Relaxed crystal structures

AcTaO4 (Cmc21), relaxed in r2SCAN:
{"group": "Cmc2_1", "cell": {"a": 4.005, "b": 14.692, "c": 5.806}, "sites": [["Ac", "4a", 0.5, 0.3377, 0.455], ["Ta", "4a", 0, 0.4143, -0.0034], ["O", "4a", 0, 0.3032, 0.196], ["O", "4a", 0, 0.3377, 0.7361], ["O", "4a", 0, 0.4699, 0.3338], ["O", "4a", 0.5, 0.4185, 0.0225]]}

ScTaO4 (I-4m2), relaxed in r2SCAN:
{"group": "I-4m2", "cell": {"a": 3.925, "c": 10.246}, "sites": [["Ta", "2a", 0, 0, 0], ["Sc", "2c", 0, 0.5, 0.25], ["O", "4e", 0, 0, 0.1923], ["O", "4f", 0, 0.5, 0.0316]]}

ScNbO4 (C2), relaxed in r2SCAN:
{"group": "C2", "cell": {"a": 5.581, "b": 5.582, "c": 5.844, "beta": 119.71}, "sites": [["Nb", "2a", 0, 0.025, 0], ["Sc", "2b", 0, 0.2457, 0.5], ["O", "4c", 0.1934, -0.0023, 0.3863], ["O", "4c", 0.7834, 0.2563, 0.0632]]}
